Relaxed structures from a DFT study of the aqueous cleavage of the Ti-N bond of Ti(OH)3-NHTi(OH)3 (a cluster model of the oxidised surface of a nitride of Ti) by HF2⁻ with NH4⁺; 3 further explicit waters, its parts already together

They can include metastable forms and fragments. Learned potentials proposed many of the starting structures.

The reactants' complex (2 F, 18 H, 2 N, 9 O and 2 Ti atoms, singlet), relaxed in B3LYP-D4 in a continuum of water:
33
pbc="F F F"
O 2.085 -1.375 -0.234
Ti 0.485 -2.21 0.215
O 0.412 -2.567 1.851
O 0.164 -3.686 -0.872
N -0.987 -0.782 -0.128
Ti -0.397 1.237 0.087
O -1.15 1.027 2.045
O 0.86 0.956 -1.287
O -1.565 2.176 -0.617
F 2.418 1.125 2.826
F 3.791 -0.338 1.656
N -2.691 1.109 -2.945
O 0.35 -0.435 3.54
O 0.981 2.41 1.167
O -0.26 -0.163 -3.507
H 2.723 -1.06 0.44
H -2.083 0.774 2.135
H -0.115 -4.549 -0.532
H -1.279 -0.901 -1.105
H -0.613 0.436 2.686
H 1.521 0.269 -1.048
H -2.4 1.598 -2.066
H 3.191 0.324 2.186
H -2.972 1.791 -3.657
H -1.815 -0.979 0.443
H -1.861 0.556 -3.276
H -3.477 0.48 -2.751
H 0.425 -1.248 2.976
H 1.178 0.072 3.373
H 1.554 1.923 1.845
H 1.596 2.915 0.61
H 0.19 0.233 -2.715
H -0.259 -1.118 -3.341

The products' complex (2 F, 18 H, 2 N, 9 O and 2 Ti atoms, singlet), relaxed in B3LYP-D4 in a continuum of water:
33
pbc="F F F"
O 2.288 0.163 1.937
Ti 2.823 -0.377 0.27
O 4.616 -0.811 0.213
O 2.334 0.677 -0.951
N 1.629 -2.088 -0.096
Ti -1.562 -0.134 1.899
O -0.945 -1.045 0.641
O -2.795 1.077 1.121
O -3.372 -1.28 2.335
F -1.105 -0.899 3.546
F -0.225 1.221 2.175
N 0.277 2.446 -0.32
O -1.338 -0.841 -2.08
O -2.213 1.726 -1.475
O 1.139 -0.292 -3.2
H 1.441 0.64 2.073
H 5.21 -0.578 -0.517
H 1.054 1.82 -0.642
H 1.634 -2.383 -1.077
H 1.892 -2.9 0.47
H -3.357 1.632 1.684
H -4.017 -1.358 1.613
H 0.652 -1.832 0.151
H 0.547 3.428 -0.423
H 0.094 2.229 0.674
H -3.252 -2.175 2.693
H -0.6 2.253 -0.859
H -1.168 -0.969 -1.116
H -0.449 -0.698 -2.482
H -2.537 1.541 -0.559
H -1.957 0.833 -1.81
H 1.631 0.052 -2.412
H 1.632 -1.079 -3.476

An intermediate (2 F, 18 H, 2 N, 9 O and 2 Ti atoms, singlet), relaxed in B3LYP-D4 in a continuum of water:
33
pbc="F F F"
O 1.563 1.065 2.645
Ti -0.072 0.152 2.568
O 0.163 -1.686 2.099
O -0.863 0.246 4.024
N -1.227 1.086 1.156
Ti -1.529 0.176 -0.84
O -1.531 -1.465 -0.051
O -1.488 -0.531 -2.604
O 1.615 -2.265 -0.082
F -3.337 0.508 -0.713
F -1.2 1.967 -1.483
N -0.026 -2.899 -2.37
O 0.182 4.041 -0.522
O 0.613 0.142 -0.844
O 2.062 2.127 0.174
H 1.856 1.548 3.432
H -0.064 -2.385 2.731
H -0.566 -2.011 -2.538
H -0.825 2.013 0.981
H -0.978 -1.747 0.712
H -1.276 0.049 -3.351
H 2.565 -2.381 0.068
H -2.166 1.266 1.522
H 0.61 -2.766 -1.558
H 0.52 -3.144 -3.203
H 1.192 -2.171 0.812
H -0.681 -3.66 -2.166
H -0.329 4.438 0.2
H -0.399 3.334 -0.888
H 1.064 -0.695 -0.575
H 1.158 0.901 -0.486
H 1.939 1.858 1.116
H 1.456 2.892 0.034

An intermediate (2 F, 18 H, 2 N, 9 O and 2 Ti atoms, singlet), relaxed in B3LYP-D4 in a continuum of water:
33
pbc="F F F"
O 1.669 -2.108 1.46
Ti 2.551 -1.236 0.049
O 2.396 0.434 0.253
O 4.277 -1.795 -0.293
N 1.321 -1.61 -1.533
Ti -0.813 -1.021 -1.612
O -0.745 -1.373 0.475
O -2.386 -0.197 -1.304
O -1.321 -2.773 -1.887
F -1.59 0.191 2.27
F -0.587 -0.657 -3.408
N 0.57 1.73 2.001
O -3.09 1.503 0.688
O 0.175 0.87 -1.264
O -1.013 3.016 -0.138
H 1.844 -3.048 1.631
H 0.061 -1.766 0.893
H 5.043 -1.21 -0.392
H 1.343 -2.615 -1.737
H -1.123 -0.734 1.161
H -2.717 0.439 -0.619
H 0.968 2.101 2.868
H -0.842 -3.373 -2.479
H -0.248 1.094 2.205
H 1.716 -1.159 -2.366
H 1.301 1.215 1.46
H 0.219 2.501 1.414
H -2.598 1.007 1.41
H -3.99 1.665 1.007
H 1.024 0.82 -0.758
H -0.317 1.656 -0.908
H -1.886 2.649 0.147
H -1.21 3.781 -0.698
